Relaxed surfaces of KMo6S12 (P-1)

Miller indices refer to the conventional cell with roughly a = 6.6 Å, b = 8.6 Å, c = 8.4 Å, alpha = 106.5°, beta = 84.7°, gamma = 102.0°. A slab's termination, or an adsorbate's site, needn't be the most stable one. Unless it was free, the lattice is the bulk crystal's, which may come from another functional.

A (001) slab with H added as an adsorbate (1 H, 4 K, 24 Mo and 48 S atoms), relaxed in RPBE with the first 39 atoms held:
77
Lattice="8.6947 0 0 -2.8034 12.9691 0 0 0 32.46" pbc="T T F"
K 7.493 0.113 6.889
S 5.85 1.984 9.021
S -0.406 4.144 9.015
S 2.023 6.309 9.017
S 4.447 8.464 9.027
S -1.832 10.623 9.024
S 0.613 12.777 9.023
S 0.315 0.891 9.449
S 2.733 3.052 9.432
S 5.169 5.217 9.426
S -1.101 7.368 9.426
S 1.323 9.525 9.439
S 3.748 11.674 9.455
Mo 4.202 1.38 10.677
Mo 6.643 3.555 10.678
Mo 0.381 5.704 10.667
Mo 2.808 7.862 10.681
Mo 5.229 10.012 10.694
Mo -1.027 12.175 10.679
Mo 6.923 0.77 10.821
Mo 0.679 2.94 10.811
Mo 3.114 5.093 10.811
Mo 5.529 7.246 10.82
Mo -0.746 9.389 10.809
Mo 1.681 11.554 10.819
S 4.579 3.416 12.048
S 2.147 1.258 12.06
S 7.004 5.577 12.062
S 0.741 7.742 12.06
S 3.169 9.898 12.067
S 5.594 12.064 12.063
S 5.28 0.164 12.468
S 7.72 2.33 12.467
S 1.461 4.492 12.467
S 3.891 6.643 12.476
S 6.32 8.798 12.481
S 0.045 10.959 12.473
K -0.205 6.367 14.981
K -1.625 12.869 14.979
S 8.076 1.817 17.448
S 6.664 8.235 17.446
S 2.917 12.635 17.441
S 1.823 3.999 17.496
S 4.259 6.142 17.474
S 0.386 10.515 17.585
S 7.381 5.024 17.848
S 2.558 0.762 17.895
S 4.96 2.9 17.899
S 1.149 7.23 17.918
S 3.552 9.369 17.919
S 5.995 11.511 17.861
Mo 6.451 1.25 19.133
Mo 0.147 3.353 19.121
Mo 2.641 5.568 19.14
Mo 5.024 7.689 19.149
Mo -1.351 9.724 19.138
Mo 1.363 12.157 19.135
Mo 0.426 0.608 19.248
Mo 2.911 2.784 19.271
Mo 5.355 4.946 19.272
Mo -0.96 7.041 19.262
Mo 1.493 9.295 19.294
Mo 3.965 11.432 19.266
S -0.842 11.885 20.331
S 6.809 3.262 20.531
S 0.524 5.397 20.484
S 2.98 7.614 20.535
S 4.394 1.112 20.569
S 5.413 9.74 20.567
S 7.534 0.015 20.93
S 1.245 2.157 20.904
S 3.702 4.332 20.933
S 6.126 6.476 20.947
S -0.164 8.623 20.923
S 2.311 10.856 20.931
H -0.756 11.776 21.681
K 2.009 6.143 23.052

A (001) slab (4 K, 24 Mo and 48 S atoms), relaxed in RPBE with the first 39 atoms held:
76
Lattice="8.6947 0 0 -2.8034 12.9691 0 0 0 32.46" pbc="T T F"
K 7.493 0.113 6.889
S 5.85 1.984 9.021
S -0.406 4.144 9.015
S 2.023 6.309 9.017
S 4.447 8.464 9.027
S -1.832 10.623 9.024
S 0.613 12.777 9.023
S 0.315 0.891 9.449
S 2.733 3.052 9.432
S 5.169 5.217 9.426
S -1.101 7.368 9.426
S 1.323 9.525 9.439
S 3.748 11.674 9.455
Mo 4.202 1.38 10.677
Mo 6.643 3.555 10.678
Mo 0.381 5.704 10.667
Mo 2.808 7.862 10.681
Mo 5.229 10.012 10.694
Mo -1.027 12.175 10.679
Mo 6.923 0.77 10.821
Mo 0.679 2.94 10.811
Mo 3.114 5.093 10.811
Mo 5.529 7.246 10.82
Mo -0.746 9.389 10.809
Mo 1.681 11.554 10.819
S 4.579 3.416 12.048
S 2.147 1.258 12.06
S 7.004 5.577 12.062
S 0.741 7.742 12.06
S 3.169 9.898 12.067
S 5.594 12.064 12.063
S 5.28 0.164 12.468
S 7.72 2.33 12.467
S 1.461 4.492 12.467
S 3.891 6.643 12.476
S 6.32 8.798 12.481
S 0.045 10.959 12.473
K -0.205 6.367 14.981
K -1.625 12.869 14.979
S 8.135 1.81 17.467
S 1.878 3.976 17.47
S 4.317 6.141 17.466
S 6.749 8.315 17.461
S 0.474 10.479 17.457
S 2.902 12.63 17.461
S 2.599 0.73 17.883
S 5.02 2.889 17.887
S 7.453 5.046 17.873
S 1.205 7.215 17.875
S 3.627 9.381 17.868
S 6.055 11.532 17.876
Mo 6.482 1.209 19.124
Mo 0.221 3.361 19.123
Mo 2.679 5.538 19.115
Mo 5.116 7.721 19.115
Mo -1.152 9.882 19.128
Mo 1.27 12.027 19.12
Mo 1.567 9.263 19.242
Mo 0.52 0.597 19.269
Mo 2.957 2.754 19.259
Mo 5.396 4.923 19.256
Mo -0.875 7.094 19.254
Mo 3.987 11.41 19.257
S 4.43 1.089 20.512
S 6.865 3.252 20.503
S 0.586 5.411 20.482
S 3.047 7.598 20.478
S 5.471 9.743 20.499
S -0.8 11.9 20.51
S 1.309 2.162 20.919
S 3.753 4.324 20.916
S 6.183 6.494 20.911
S -0.065 8.643 20.91
S 2.351 10.806 20.912
S 4.773 12.966 20.92
K 2.107 6.252 23.047

A (001) slab with OH added as an adsorbate (1 H, 4 K, 24 Mo, 1 O and 48 S atoms), relaxed in RPBE with the first 39 atoms held:
78
Lattice="8.6947 0 0 -2.8034 12.9691 0 0 0 32.46" pbc="T T F"
K 7.493 0.113 6.889
S 5.85 1.984 9.021
S -0.406 4.144 9.015
S 2.023 6.309 9.017
S 4.447 8.464 9.027
S -1.832 10.623 9.024
S 0.613 12.777 9.023
S 0.315 0.891 9.449
S 2.733 3.052 9.432
S 5.169 5.217 9.426
S -1.101 7.368 9.426
S 1.323 9.525 9.439
S 3.748 11.674 9.455
Mo 4.202 1.38 10.677
Mo 6.643 3.555 10.678
Mo 0.381 5.704 10.667
Mo 2.808 7.862 10.681
Mo 5.229 10.012 10.694
Mo -1.027 12.175 10.679
Mo 6.923 0.77 10.821
Mo 0.679 2.94 10.811
Mo 3.114 5.093 10.811
Mo 5.529 7.246 10.82
Mo -0.746 9.389 10.809
Mo 1.681 11.554 10.819
S 4.579 3.416 12.048
S 2.147 1.258 12.06
S 7.004 5.577 12.062
S 0.741 7.742 12.06
S 3.169 9.898 12.067
S 5.594 12.064 12.063
S 5.28 0.164 12.468
S 7.72 2.33 12.467
S 1.461 4.492 12.467
S 3.891 6.643 12.476
S 6.32 8.798 12.481
S 0.045 10.959 12.473
K -0.205 6.367 14.981
K -1.625 12.869 14.979
S 4.359 5.978 17.439
S 0.619 10.383 17.42
S 2.959 12.556 17.441
S 8.2 1.74 17.479
S 1.937 3.891 17.474
S 6.785 8.239 17.557
S 5.072 2.782 17.846
S 2.653 0.647 17.887
S 7.523 4.966 17.896
S 1.253 7.115 17.915
S 3.709 9.274 17.865
S 6.133 11.471 17.884
Mo 6.533 1.125 19.116
Mo 0.303 3.292 19.137
Mo 2.722 5.429 19.139
Mo 5.059 7.477 19.121
Mo -0.95 9.894 19.11
Mo 1.344 11.964 19.119
Mo 1.667 9.186 19.242
Mo 4.016 11.343 19.231
Mo 0.588 0.535 19.271
Mo 3.042 2.685 19.26
Mo 5.44 4.783 19.256
Mo -0.849 7.006 19.292
S 5.546 9.646 20.284
S 4.494 1.006 20.52
S 6.923 3.152 20.5
S 0.641 5.326 20.519
S 3.102 7.502 20.538
S -0.733 11.824 20.553
S 1.383 2.079 20.924
S 3.82 4.21 20.937
S 6.207 6.371 20.923
S 0.011 8.587 20.901
S 2.424 10.736 20.911
S 4.824 12.879 20.9
O 5.689 9.56 21.966
H 6.392 10.208 22.182
K 2.197 6.029 23.081
